Relaxed point defects in TiSi2N4 (R-3)

Each is one defect in a periodic cell, named by the atoms that it adds and removes. Nearby atoms may have rearranged, and its site needn't be the most stable one. Unless it was free, the lattice is the bulk crystal's, which may come from another functional.

Ti in place of one N atom (N47Si24Ti13, charge +1, atomic moments summing to 1.7 μB), loosely relaxed in r2SCAN:
84
Lattice="6.7514 3.8979 -6.0984 -6.7514 3.8979 -6.0984 0 7.7959 6.0984" pbc="T T T"
N -1.835 6.389 -9.888
Si -1.461 5.617 -8.355
Si 2.762 7.594 -8.424
Si -1.207 10.243 -8.425
N -2.252 8.878 -8.264
N 1.918 9.138 -8.261
N 0.285 5.584 -8.13
N -1.886 6.534 -6.955
Ti 0.596 7.717 -7.049
N -0.183 10.115 -7.027
Si 1.565 10.117 -6.863
Si -2.747 8.027 -6.848
Si 1.21 5.269 -6.643
N 4.341 5.214 -5.553
N -4.508 5.275 -5.508
Ti 2.759 7.236 -5.484
N 0.132 13.05 -5.468
Si -3.963 3.626 -5.368
Si 5.588 6.44 -5.37
N 4.608 7.84 -5.375
N 1.807 9.142 -5.431
N -2.255 3.76 -5.343
Ti -1.699 5.562 -5.263
N -2.242 8.738 -5.323
Ti -1.109 10.297 -5.313
N -2.304 11.772 -5.325
Si -1.578 13.352 -5.311
N 0.175 5.243 -5.221
N -4.503 2.974 -3.855
Ti -5.157 6.115 -3.863
Si 1.603 9.998 -3.88
N 2.316 11.596 -3.873
N 2.158 3.834 -3.791
Ti 4.003 4.223 -3.847
Si 1.129 5.236 -3.753
N 6.409 6.216 -3.845
N -4.519 7.903 -3.803
Si -2.796 8.084 -3.795
Ti 1.146 13.101 -3.79
N 2.241 6.563 -3.684
N -0.095 10.355 -3.66
N -2.2 6.455 -3.598
N 2.151 9.124 -2.494
N 0.096 5.259 -2.373
N -2.284 9.046 -2.449
Ti -1.108 2.449 -2.276
N -2.296 3.949 -2.302
Si -1.608 5.539 -2.251
Si 2.783 7.518 -2.341
N 4.511 7.708 -2.308
Ti 5.157 9.503 -2.263
Si -1.149 10.35 -2.285
Ti -3.968 11.422 -2.295
N -2.08 11.811 -2.261
N 4.48 12.6 -2.309
Si 1.628 2.259 -0.778
N 2.321 3.844 -0.76
N 2.251 6.911 -0.778
N -4.573 7.788 -0.775
Ti -2.684 8.1 -0.782
Si -5.585 9.2 -0.764
Ti 1.581 9.932 -0.813
N -0.329 10.134 -0.762
N 2.239 11.726 -0.781
Si 3.954 11.951 -0.782
Ti 1.131 5.343 -0.749
N -1.917 6.34 -0.74
N -0.087 2.459 -0.62
N 4.639 10.373 -0.58
N -4.49 10.532 -0.646
Si 2.739 7.616 0.746
Si -1.53 5.533 0.766
Si -1.181 10.221 0.766
N 0.188 5.375 0.901
N -2.211 8.84 0.892
N 2.04 9.184 0.88
N 2.243 6.743 2.148
N -2.031 6.394 2.165
N -0.181 10.2 2.164
Si 1.187 5.379 2.296
Si -2.732 7.962 2.273
Si 1.53 10.024 2.287
N 0.321 5.431 3.815
N 1.936 9.254 3.802

Ti in place of one N atom (N47Si24Ti13, charge +3, atomic moments summing to 1.7 μB), loosely relaxed in r2SCAN:
84
Lattice="6.7514 3.8979 -6.0984 -6.7514 3.8979 -6.0984 0 7.7959 6.0984" pbc="T T T"
N -1.883 6.367 -9.917
N -0.319 10.126 -9.906
Si -1.556 5.546 -8.401
Si 2.754 7.476 -8.404
Si -1.187 10.309 -8.392
N 0.202 5.594 -8.246
N -2.106 8.821 -8.224
N 1.866 8.958 -8.179
Ti -0.098 7.868 -7.645
N -1.928 6.499 -6.988
N -0.167 10.096 -6.989
Si 1.234 5.389 -6.88
Si -2.779 8.02 -6.82
Si 1.573 10.009 -6.804
N -4.579 5.247 -5.485
N 4.355 5.216 -5.531
N 0.104 12.999 -5.518
Si -3.944 3.62 -5.348
N -2.216 3.83 -5.322
Ti -1.569 5.607 -5.288
N 0.417 5.574 -5.345
Si 5.596 6.44 -5.334
Ti 2.778 7.375 -5.316
N 4.587 7.852 -5.275
N -2.214 8.698 -5.311
N 1.893 9.133 -5.32
Ti -1.123 10.309 -5.288
N -2.326 11.76 -5.323
Si -1.605 13.337 -5.342
Ti 4.02 4.216 -3.856
N 2.342 11.597 -3.864
Ti 1.117 13.04 -3.873
N -4.503 2.916 -3.839
N 2.177 3.859 -3.821
Si 1.193 5.287 -3.79
Ti -5.12 6.067 -3.815
N -4.505 7.857 -3.806
Si -2.78 8.04 -3.79
Si 1.619 10.018 -3.806
N -2.227 6.387 -3.627
N 2.356 6.584 -3.611
N -0.083 10.393 -3.648
N 0.091 5.252 -2.464
N -2.234 8.971 -2.439
N 2.139 9.147 -2.413
N 1.904 1.471 -2.281
Ti -1.077 2.445 -2.278
Si -1.618 5.499 -2.264
N -6.397 9.303 -2.287
Ti 5.203 9.541 -2.254
Si -1.156 10.325 -2.28
Ti -4.044 11.408 -2.27
N -2.148 11.751 -2.273
N -2.331 3.902 -2.213
Si 2.809 7.562 -2.248
N 4.53 7.748 -2.243
Si 1.602 2.264 -0.755
N 2.302 3.853 -0.764
Ti 1.095 5.342 -0.776
N -4.563 7.695 -0.78
Ti -2.675 8.066 -0.775
Si -5.555 9.132 -0.774
Ti 1.591 10.021 -0.77
N -0.318 10.186 -0.76
N 2.253 11.838 -0.825
Si 3.975 11.978 -0.785
N -1.887 6.303 -0.747
N 2.25 6.876 -0.748
N -0.107 2.51 -0.596
N 4.617 10.385 -0.588
N -4.46 10.476 -0.609
Si -1.507 5.554 0.783
Si 2.715 7.609 0.77
Si -1.173 10.239 0.76
N 0.196 5.332 0.896
N -2.205 8.865 0.884
N 2.038 9.193 0.887
N -2 6.419 2.173
N 2.232 6.723 2.161
N -0.17 10.257 2.152
Si 1.205 5.341 2.287
Si -2.706 7.984 2.271
Si 1.533 10.045 2.292
N -2.227 8.708 3.789

Ti in place of one N atom (N47Si24Ti13, charge +5), loosely relaxed in r2SCAN:
84
Lattice="6.7514 3.8979 -6.0984 -6.7514 3.8979 -6.0984 0 7.7959 6.0984" pbc="T T T"
N 2.224 6.763 -9.952
N -1.918 6.401 -9.937
N -0.261 10.15 -9.923
Si -1.558 5.601 -8.425
Si 2.698 7.453 -8.429
Si -1.135 10.29 -8.414
N 0.192 5.728 -8.224
N -1.983 8.768 -8.196
N 1.743 8.876 -8.168
N -1.903 6.541 -6.974
Ti -0.163 7.873 -6.991
N -0.153 10.041 -6.965
Si 1.192 5.374 -6.88
Si -2.808 8.051 -6.83
Si 1.607 9.989 -6.819
N -4.498 5.264 -5.502
N 4.326 5.267 -5.546
N 0.079 12.917 -5.534
Si -3.97 3.582 -5.354
N 0.356 5.709 -5.379
N -2.041 8.653 -5.358
N 1.785 9.018 -5.365
Si -1.624 13.375 -5.355
N -2.237 3.777 -5.297
Ti -1.695 5.551 -5.258
Si 5.638 6.443 -5.336
Ti 2.88 7.275 -5.323
Ti -1.103 10.444 -5.26
N -2.358 11.802 -5.312
N 4.622 7.858 -5.249
N 2.144 3.89 -3.874
Ti 3.998 4.243 -3.866
N -4.451 7.882 -3.869
N 2.342 11.55 -3.917
Ti 1.103 12.982 -3.878
Si 1.16 5.324 -3.806
Ti -5.072 6.08 -3.828
Si -2.724 8.047 -3.802
Si 1.609 9.971 -3.829
N -2.28 6.36 -3.604
N 2.408 6.545 -3.606
N -0.068 10.468 -3.629
N 0.064 5.268 -2.482
N -2.196 8.985 -2.46
N 2.136 9.115 -2.436
N 1.94 1.502 -2.302
Ti -1.101 2.438 -2.274
N -6.385 9.265 -2.308
Ti 5.223 9.526 -2.252
Si -1.156 10.363 -2.267
Ti -4.038 11.433 -2.274
N -2.134 11.799 -2.258
N 4.488 12.622 -2.331
N -2.391 3.892 -2.188
Si -1.643 5.478 -2.245
Si 2.842 7.55 -2.248
N 4.564 7.714 -2.228
Si 1.618 2.27 -0.773
N 2.299 3.873 -0.782
Ti 1.085 5.368 -0.798
N -4.557 7.67 -0.814
Ti -2.662 8.057 -0.799
Si -5.555 9.109 -0.793
Ti 1.581 10.014 -0.797
N -0.318 10.21 -0.754
N 2.228 11.856 -0.835
Si 3.959 11.999 -0.804
N -1.899 6.292 -0.738
N 2.274 6.867 -0.748
N -0.092 2.487 -0.611
N 4.62 10.415 -0.604
N -4.485 10.47 -0.626
Si -1.483 5.57 0.792
Si 2.686 7.628 0.769
Si -1.169 10.203 0.767
N 0.217 5.349 0.879
N -2.198 8.831 0.862
N 2.008 9.208 0.863
N -1.987 6.409 2.187
N 2.244 6.738 2.165
N -0.186 10.252 2.167
Si 1.228 5.346 2.271
Si -2.708 7.966 2.258
Si 1.522 10.062 2.276

Ti in place of one N atom (N47Si24Ti13, charge +7), loosely relaxed in r2SCAN:
84
Lattice="6.7514 3.8979 -6.0984 -6.7514 3.8979 -6.0984 0 7.7959 6.0984" pbc="T T T"
N -1.924 6.43 -9.947
N -0.22 10.159 -9.901
Si -1.614 5.596 -8.451
Si -1.103 10.345 -8.408
N 0.145 5.608 -8.176
N -1.953 8.789 -8.175
N 1.687 8.653 -8.048
Ti -0.303 7.89 -7.283
N -1.938 6.577 -7.015
N -0.132 10.005 -6.968
Si 0.627 4.619 -6.802
Si -2.847 8.084 -6.793
Si 1.624 9.924 -6.769
N -4.481 5.289 -5.496
N 4.342 5.282 -5.539
N 0.057 12.957 -5.543
Si -3.985 3.576 -5.426
Si -1.659 13.371 -5.356
N -2.265 3.812 -5.307
N 0.211 5.496 -5.342
Si 5.662 6.447 -5.314
Ti 2.895 7.29 -5.295
N -2.077 8.676 -5.325
N 1.907 9.05 -5.298
Ti -1.078 10.427 -5.252
N -2.345 11.777 -5.313
Ti -1.796 5.612 -5.244
N 4.629 7.856 -5.208
N 2.405 11.603 -3.95
N -4.537 2.847 -3.933
N 2.151 3.872 -3.883
Ti 3.972 4.268 -3.868
Ti 1.065 12.931 -3.851
Si 1.109 5.272 -3.822
Ti -5.024 6.138 -3.814
N -4.435 7.918 -3.849
Si 1.686 10.016 -3.819
Si -2.697 8.093 -3.747
N 2.375 6.515 -3.63
N 0.003 10.549 -3.635
N -2.365 6.367 -3.538
Si -3.939 3.666 -2.609
N 0.058 5.278 -2.46
N -2.052 8.991 -2.395
N 2.183 9.115 -2.436
N 1.919 1.497 -2.283
Ti -1.046 2.44 -2.265
Si 2.826 7.513 -2.266
N 4.548 7.715 -2.251
N -6.435 9.252 -2.307
Ti 5.174 9.535 -2.26
Si -1.079 10.442 -2.266
Ti -4.063 11.428 -2.287
N -2.169 11.792 -2.291
N -2.368 3.898 -2.17
Si -1.63 5.509 -2.212
N -4.579 7.619 -0.869
N 2.228 11.948 -0.851
Si 1.618 2.286 -0.767
N 2.277 3.891 -0.792
Ti 1.068 5.381 -0.789
N 2.294 6.848 -0.753
Ti -2.672 8.063 -0.79
Si -5.579 9.075 -0.807
Ti 2.02 10.02 -0.758
Si 3.937 12.07 -0.81
N -1.913 6.295 -0.711
N -4.477 10.424 -0.666
N -0.115 10.683 -0.739
N -0.086 2.496 -0.592
N 4.378 10.374 -0.593
Si -1.485 5.576 0.805
Si 2.699 7.573 0.778
N -2.077 8.88 0.807
Si -1.109 10.316 0.755
N 0.207 5.341 0.886
N 2.016 9.153 0.904
N -1.977 6.437 2.187
N 2.249 6.706 2.177
Si -2.638 8.023 2.223
N -0.162 10.294 2.173
Si 1.195 5.349 2.28
Si 1.535 10.043 2.294
N -2.218 8.737 3.766

Ti in place of one N atom (N47Si24Ti13, charge -1), loosely relaxed in r2SCAN:
84
Lattice="6.7514 3.8979 -6.0984 -6.7514 3.8979 -6.0984 0 7.7959 6.0984" pbc="T T T"
N 2.251 6.722 -9.937
N 1.888 9.111 -8.559
Si 2.674 7.574 -8.473
Si -1.489 5.551 -8.392
Si -1.294 10.263 -8.433
N 0.208 5.305 -8.249
Si 1.408 9.883 -7.098
N -0.258 10.221 -7.079
N -1.976 6.428 -7.004
N 2.149 6.828 -7.03
Si 1.228 5.401 -6.858
Si -2.696 7.979 -6.859
N -4.701 5.124 -5.548
N 4.484 5.108 -5.5
Ti 3.129 10.186 -5.461
N 0.12 12.961 -5.498
Si 5.486 6.502 -5.357
N 4.519 7.942 -5.367
N -2.166 8.707 -5.36
Si -3.979 3.552 -5.328
N -2.274 3.847 -5.315
N 0.359 5.436 -5.339
Ti -1.558 5.618 -5.318
Ti 2.522 7.723 -5.332
Ti -1.039 10.304 -5.322
N -2.307 11.735 -5.335
Si -1.582 13.309 -5.335
Ti -5.277 6.149 -3.994
Ti 4.063 4.17 -3.853
N 2.182 3.867 -3.805
Si 1.179 5.299 -3.803
N 6.312 6.34 -3.842
N -4.438 7.877 -3.809
Si -2.726 8.06 -3.832
N 2.441 11.478 -3.832
Ti 1.121 12.93 -3.821
N -1.849 14.121 -3.816
N -2.083 6.465 -3.654
N 2.166 6.699 -3.613
Si 1.549 9.926 -3.637
N -0.087 10.44 -3.585
N -2.225 9.02 -2.503
N 0.093 5.193 -2.439
Ti -1.092 2.592 -2.261
N -2.379 3.997 -2.298
Si -1.601 5.551 -2.27
N 4.432 7.736 -2.268
N -6.378 9.297 -2.273
Ti 5.178 9.488 -2.263
Si -1.192 10.371 -2.266
N -2.194 11.776 -2.276
N 4.466 4.967 -2.178
Si 2.716 7.524 -2.212
N 2.053 9.123 -2.202
Ti -4.05 11.395 -2.232
Si 1.575 2.229 -0.773
Ti 1.147 5.235 -0.786
N -4.594 7.601 -0.79
Ti -2.718 8.26 -0.766
Si -5.565 9.057 -0.762
N 2.283 11.836 -0.788
Si 4.004 11.961 -0.758
N 2.36 3.771 -0.728
N -1.842 6.374 -0.72
N 2.245 6.812 -0.694
Ti 1.537 10.074 -0.663
N -0.393 10.2 -0.73
N -0.113 2.631 -0.573
N -4.371 10.322 -0.592
N 4.643 10.354 -0.589
Si -1.328 5.516 0.747
Si 2.738 7.597 0.783
Si -1.21 10.297 0.797
N 0.309 5.305 0.932
N 2.039 9.171 0.939
N -2.197 8.91 0.973
N -1.975 6.415 2.106
N 2.256 6.74 2.191
N -0.176 10.311 2.157
Si 1.28 5.337 2.337
Si 1.518 10.065 2.311
Si -2.62 8.021 2.362
N -2.158 8.74 3.849
N 1.831 9.239 3.81

Ti in place of one N atom (N47Si24Ti13, charge +2, atomic moments summing to 1 μB), loosely relaxed in r2SCAN:
84
Lattice="6.7514 3.8979 -6.0984 -6.7514 3.8979 -6.0984 0 7.7959 6.0984" pbc="T T T"
N -1.854 6.357 -9.909
N 2.209 6.862 -9.931
N -0.309 10.144 -9.923
Si -1.527 5.554 -8.385
Si 2.737 7.549 -8.398
Si -1.182 10.29 -8.413
N 0.227 5.568 -8.185
N -2.097 8.816 -8.235
N 1.916 9.079 -8.231
Ti 0.026 7.803 -7.6
N -1.898 6.512 -6.987
N -0.166 10.106 -7.011
Si -2.751 8.023 -6.828
Si 1.571 10.051 -6.825
Si 1.211 5.394 -6.74
N 4.41 5.164 -5.526
N -4.519 5.275 -5.504
N 0.113 13.001 -5.5
Si -3.965 3.626 -5.351
Ti 2.738 7.366 -5.416
N 1.847 9.162 -5.352
N -2.246 3.78 -5.314
N 0.264 5.384 -5.269
Ti -1.655 5.576 -5.273
Si 5.603 6.429 -5.35
N 4.591 7.82 -5.332
N -2.203 8.706 -5.311
Ti -1.102 10.304 -5.294
N -2.317 11.751 -5.326
Si -1.593 13.329 -5.337
N 2.182 3.855 -3.803
Ti 4.033 4.208 -3.849
Si 1.165 5.267 -3.77
Ti -5.122 6.106 -3.844
N -4.496 7.892 -3.806
Si -2.769 8.055 -3.783
Si 1.615 10.022 -3.831
N 2.335 11.61 -3.848
Ti 1.119 13.06 -3.83
N 2.289 6.584 -3.653
N -2.21 6.412 -3.605
N -0.085 10.396 -3.64
N 0.097 5.244 -2.412
N -2.239 8.993 -2.434
N 2.145 9.152 -2.439
N 1.928 1.474 -2.29
Ti -1.085 2.447 -2.274
N -2.327 3.914 -2.262
Si -1.61 5.503 -2.255
Si 2.783 7.548 -2.301
N 4.514 7.718 -2.278
N -6.411 9.31 -2.285
Ti 5.176 9.514 -2.26
Si -1.151 10.334 -2.271
Ti -4.028 11.414 -2.277
N -2.135 11.763 -2.263
N 4.525 12.588 -2.304
Si 1.624 2.271 -0.769
N 2.327 3.857 -0.765
Ti 1.11 5.342 -0.761
N 2.246 6.896 -0.767
N -4.565 7.737 -0.769
Ti -2.675 8.066 -0.773
Si -5.567 9.156 -0.767
Ti 1.605 10.021 -0.784
N -0.312 10.183 -0.752
N 2.25 11.842 -0.79
Si 3.976 11.961 -0.777
N -1.905 6.3 -0.739
N -0.085 2.494 -0.607
N 4.609 10.359 -0.59
N -4.492 10.507 -0.616
Si -1.525 5.52 0.779
Si 2.722 7.617 0.753
Si -1.173 10.228 0.769
N 0.187 5.34 0.903
N -2.197 8.845 0.892
N 2.052 9.201 0.882
N -2.027 6.394 2.167
N 2.225 6.742 2.151
N -0.168 10.229 2.161
Si 1.197 5.361 2.29
Si -2.708 7.969 2.277
Si 1.54 10.045 2.288

Ti in place of one N atom (N47Si24Ti13, charge +4, atomic moments summing to 0.9 μB), loosely relaxed in r2SCAN:
84
Lattice="6.7514 3.8979 -6.0984 -6.7514 3.8979 -6.0984 0 7.7959 6.0984" pbc="T T T"
N -1.904 6.382 -9.93
N -0.289 10.142 -9.912
Si -1.543 5.583 -8.415
Si 2.721 7.434 -8.387
Si -1.159 10.281 -8.4
N 0.203 5.705 -8.226
N -2.059 8.791 -8.203
N 1.798 8.889 -8.148
N -1.945 6.517 -6.973
Ti -0.252 7.881 -6.987
N -0.16 10.055 -6.959
Si 1.281 5.423 -6.922
Si -2.837 8.046 -6.834
Si 1.604 9.991 -6.812
N -4.559 5.249 -5.485
N 4.345 5.232 -5.537
N 0.089 12.935 -5.531
Si -3.96 3.6 -5.35
N 0.428 5.742 -5.406
N -2.088 8.663 -5.363
Si -1.614 13.359 -5.35
N -2.225 3.799 -5.32
Ti -1.616 5.559 -5.275
Si 5.618 6.437 -5.333
Ti 2.832 7.316 -5.329
N 4.606 7.851 -5.266
N 1.838 9.068 -5.337
Ti -1.112 10.416 -5.261
N -2.356 11.792 -5.315
N 2.154 3.887 -3.87
Ti 4.012 4.227 -3.863
N -4.467 7.857 -3.857
N 2.332 11.581 -3.89
Ti 1.108 13.035 -3.874
N -4.504 2.887 -3.847
Si 1.188 5.333 -3.82
Ti -5.102 6.053 -3.802
Si -2.741 8.035 -3.814
Si 1.619 9.996 -3.817
N -2.245 6.364 -3.636
N 2.405 6.57 -3.608
N -0.074 10.429 -3.636
N 0.077 5.275 -2.506
N -2.213 8.974 -2.466
N 2.147 9.134 -2.424
N 1.921 1.494 -2.295
Ti -1.093 2.439 -2.282
Si -1.633 5.477 -2.27
N -6.383 9.275 -2.304
Ti 5.222 9.531 -2.26
Si -1.158 10.344 -2.275
Ti -4.039 11.427 -2.274
N -2.135 11.782 -2.266
N 4.504 12.61 -2.325
N -2.358 3.891 -2.214
Si 2.838 7.561 -2.247
N 4.561 7.725 -2.225
Si 1.596 2.261 -0.76
N 2.269 3.866 -0.772
Ti 1.072 5.372 -0.804
N -1.883 6.29 -0.753
N 2.264 6.872 -0.75
N -4.554 7.676 -0.805
Ti -2.662 8.054 -0.801
Si -5.551 9.114 -0.789
Ti 1.579 10.019 -0.787
N -0.326 10.184 -0.761
N 2.244 11.837 -0.83
Si 3.973 11.98 -0.798
N -0.109 2.491 -0.605
N 4.635 10.399 -0.602
N -4.474 10.473 -0.62
Si -1.494 5.557 0.784
Si 2.689 7.622 0.771
Si -1.174 10.21 0.758
N 0.21 5.346 0.883
N -2.205 8.839 0.866
N 2.015 9.202 0.873
N -2.002 6.408 2.173
N 2.245 6.724 2.163
N -0.182 10.259 2.151
Si 1.227 5.332 2.272
Si -2.715 7.97 2.26
Si 1.523 10.064 2.28

Ti in place of one N atom (N47Si24Ti13, charge +6, atomic moments summing to 0.9 μB), loosely relaxed in r2SCAN:
84
Lattice="6.7514 3.8979 -6.0984 -6.7514 3.8979 -6.0984 0 7.7959 6.0984" pbc="T T T"
N -1.939 6.409 -9.946
N -0.258 10.152 -9.908
Si -1.599 5.606 -8.443
Si -1.137 10.264 -8.396
N 0.145 5.56 -8.175
N -2.061 8.797 -8.208
N 1.817 8.867 -8.175
N -1.97 6.536 -6.993
N -0.145 10.012 -6.958
Ti -0.236 7.789 -6.928
Si 0.629 4.6 -6.804
Si -2.83 8.073 -6.829
Si 1.613 9.968 -6.815
N 4.327 5.291 -5.555
N -4.456 5.287 -5.496
N 0.061 12.994 -5.524
Si -3.987 3.577 -5.42
N 0.213 5.539 -5.374
N 1.859 9.024 -5.359
N -2.266 3.789 -5.299
Si 5.646 6.447 -5.318
Ti 2.891 7.269 -5.328
N -2.052 8.642 -5.335
Ti -1.087 10.405 -5.266
N -2.345 11.772 -5.329
Si -1.66 13.366 -5.349
Ti -1.841 5.599 -5.246
N 4.619 7.861 -5.228
N -4.532 2.869 -3.913
N 2.15 3.89 -3.884
Ti 3.999 4.258 -3.861
Si 1.666 9.999 -3.854
N 2.391 11.59 -3.947
Si 1.114 5.29 -3.838
Ti -5.081 6.132 -3.824
N -4.432 7.911 -3.811
Si -2.693 8.081 -3.755
Ti 1.069 12.952 -3.832
N 2.354 6.55 -3.653
N -0.01 10.525 -3.644
N -2.303 6.378 -3.54
Si -3.919 3.756 -2.633
N 0.079 5.272 -2.464
N 2.19 9.116 -2.467
N -2.061 8.991 -2.4
N 1.916 1.509 -2.287
Ti -1.04 2.419 -2.255
Si 2.832 7.514 -2.278
N 4.556 7.697 -2.259
N -6.431 9.278 -2.298
Ti 5.17 9.512 -2.255
Si -1.087 10.44 -2.274
Ti -4.056 11.438 -2.289
N -2.166 11.795 -2.295
N -2.341 3.888 -2.17
Si -1.606 5.508 -2.211
Si 1.63 2.285 -0.761
N 2.28 3.887 -0.761
Ti 1.084 5.376 -0.788
N 2.273 6.877 -0.76
N -4.583 7.666 -0.818
Ti -2.679 8.06 -0.796
Si -5.586 9.105 -0.792
Ti 2.016 10.013 -0.776
N 2.23 11.926 -0.846
Si 3.936 12.06 -0.812
N -1.897 6.297 -0.712
N -4.484 10.449 -0.666
N -0.128 10.674 -0.732
N -0.078 2.488 -0.581
N 4.376 10.364 -0.59
Si -1.474 5.572 0.802
Si 2.698 7.585 0.775
N -2.083 8.86 0.81
Si -1.117 10.295 0.763
N 0.22 5.337 0.895
N 2.017 9.166 0.902
N -1.978 6.422 2.184
N 2.252 6.713 2.17
Si -2.65 8.001 2.225
N -0.162 10.285 2.173
Si 1.209 5.348 2.294
Si 1.542 10.065 2.291
N -2.215 8.719 3.762

Si in place of one N atom (N47Si25Ti12, charge +1), loosely relaxed in r2SCAN:
84
Lattice="6.7514 3.8979 -6.0984 -6.7514 3.8979 -6.0984 0 7.7959 6.0984" pbc="T T T"
N -0.21 9.983 -9.935
Si -1.196 10.196 -8.528
Si -1.513 5.513 -8.39
N 0.191 5.303 -8.265
Si 2.689 7.63 -8.309
N -2.241 8.867 -8.292
N 2.029 9.211 -8.204
N -0.263 10.417 -7.136
N -1.996 6.431 -7.021
N 2.119 6.719 -6.976
Si 1.199 5.27 -6.882
Si -2.688 7.998 -6.878
Si 1.424 10.154 -6.925
N 4.634 4.769 -5.478
N -4.468 5.285 -5.513
N 0.14 13.094 -5.519
N 1.452 9.385 -5.359
N -2.255 11.694 -5.409
Si -1.567 13.276 -5.384
Si -3.918 3.653 -5.31
N -2.191 3.835 -5.261
N 0.356 5.482 -5.339
Ti -1.623 5.628 -5.322
Si 5.686 6.126 -5.344
Ti 1.797 7.48 -5.274
N -2.137 8.668 -5.349
Ti -1.006 10.242 -5.35
Si 4.231 7.781 -4.804
N -4.517 3.056 -3.774
N 2.162 3.8 -3.834
Ti 4.046 4.051 -3.821
Si 1.099 5.139 -3.776
Ti -5.051 6.07 -3.828
N -4.46 7.88 -3.84
Si -2.738 8.06 -3.809
Si 1.536 10.176 -3.8
N 2.343 11.695 -3.823
Ti 1.11 13.166 -3.833
N -1.871 14.028 -3.836
N -2.129 6.435 -3.62
N 1.993 6.577 -3.561
N -0.14 10.464 -3.594
N 4.446 7.67 -2.845
N -2.255 9.01 -2.455
N 2.128 9.178 -2.515
N 0.036 5.047 -2.407
Si 2.7 7.556 -2.372
Ti 5.26 9.501 -2.351
N -6.333 9.369 -2.319
Si -1.186 10.356 -2.256
Ti -4.037 11.395 -2.271
Ti -1.089 2.562 -2.235
Si -1.629 5.529 -2.226
N -2.194 11.745 -2.21
N 4.486 12.71 -2.229
N -2.373 3.978 -2.086
Si 1.672 2.26 -0.778
N 2.35 3.865 -0.77
Ti 1.161 5.339 -0.821
N -1.808 6.458 -0.758
N 2.299 6.937 -0.808
N -4.569 7.782 -0.777
Ti -2.714 8.163 -0.766
Si -5.54 9.205 -0.765
Ti 1.582 9.936 -0.786
N 2.256 11.719 -0.766
Si 3.984 11.864 -0.795
N -0.331 10.154 -0.738
N 4.604 10.22 -0.717
N -0.05 2.419 -0.612
N -4.433 10.517 -0.572
Si 2.791 7.6 0.732
Si -1.417 5.786 0.793
Si -1.164 10.251 0.791
N 0.267 5.416 0.859
N -2.261 8.943 0.912
N 2.066 9.155 0.883
N 2.311 6.724 2.12
N -1.84 6.649 2.235
N -0.169 10.208 2.177
Si 1.279 5.365 2.253
Si -2.72 8.12 2.34
Si 1.536 9.997 2.284
N 1.944 9.25 3.802

Si in place of one N atom (N47Si25Ti12, charge +3), loosely relaxed in r2SCAN:
84
Lattice="6.7514 3.8979 -6.0984 -6.7514 3.8979 -6.0984 0 7.7959 6.0984" pbc="T T T"
N -0.201 10.007 -9.928
Si -1.178 10.177 -8.51
Si -1.506 5.529 -8.381
N 0.202 5.336 -8.253
Si 2.735 7.642 -8.311
N -2.226 8.852 -8.296
N 2.047 9.207 -8.203
N -0.269 10.414 -7.122
N -1.983 6.423 -6.996
N 2.175 6.743 -6.954
Si 1.221 5.297 -6.884
Si -2.667 7.993 -6.875
Si 1.411 10.141 -6.932
N 4.597 4.914 -5.499
N -4.493 5.245 -5.524
N 0.124 13.106 -5.499
N -2.148 8.681 -5.353
N 1.429 9.396 -5.358
N -2.279 11.702 -5.411
Si -1.584 13.277 -5.356
Si -3.903 3.632 -5.312
N -2.18 3.806 -5.264
Ti -1.61 5.606 -5.322
N 0.391 5.551 -5.334
Si 5.751 6.184 -5.346
Ti 1.696 7.508 -5.308
Ti -1.025 10.249 -5.341
Si 4.074 7.635 -4.617
N -4.479 7.874 -3.852
N -4.478 3.046 -3.763
N 2.182 3.783 -3.839
Ti 4.057 4.076 -3.833
Si 1.163 5.15 -3.801
Ti -5.033 6.053 -3.832
Si -2.753 8.064 -3.828
Si 1.512 10.168 -3.79
N 2.307 11.692 -3.822
Ti 1.108 13.197 -3.823
N -1.871 14.054 -3.824
N -2.147 6.434 -3.642
N 2.183 6.548 -3.643
N -0.157 10.446 -3.591
N 4.444 7.66 -2.788
N -2.295 9.033 -2.473
N 2.106 9.158 -2.5
N 0.104 5.177 -2.433
Ti -1.093 2.505 -2.252
Si -1.596 5.543 -2.261
Si 2.677 7.543 -2.332
N -6.37 9.383 -2.302
Ti 5.239 9.499 -2.294
Si -1.195 10.36 -2.256
Ti -4.015 11.369 -2.272
N 4.53 12.613 -2.269
N -2.187 11.76 -2.221
N -2.315 3.976 -2.116
Si 1.687 2.236 -0.79
N 2.376 3.833 -0.787
Ti 1.179 5.265 -0.822
N -1.839 6.482 -0.798
N 2.273 6.879 -0.801
N -4.61 7.775 -0.789
Ti -2.804 8.242 -0.799
Ti 1.569 9.96 -0.783
N 2.261 11.741 -0.76
Si 3.981 11.89 -0.786
Si -5.569 9.203 -0.743
N -0.342 10.148 -0.742
N 4.6 10.252 -0.673
N -0.032 2.501 -0.626
N -4.365 10.436 -0.563
Si -1.243 6.155 0.715
Si 2.77 7.585 0.732
Si -1.154 10.225 0.795
N 0.209 5.372 0.886
N -2.175 8.837 0.919
N 2.039 9.142 0.866
N 2.264 6.719 2.117
N -2.009 6.464 2.169
N -0.159 10.225 2.184
Si 1.261 5.349 2.28
Si -2.769 8.061 2.325
Si 1.545 9.98 2.285
N 1.936 9.215 3.799
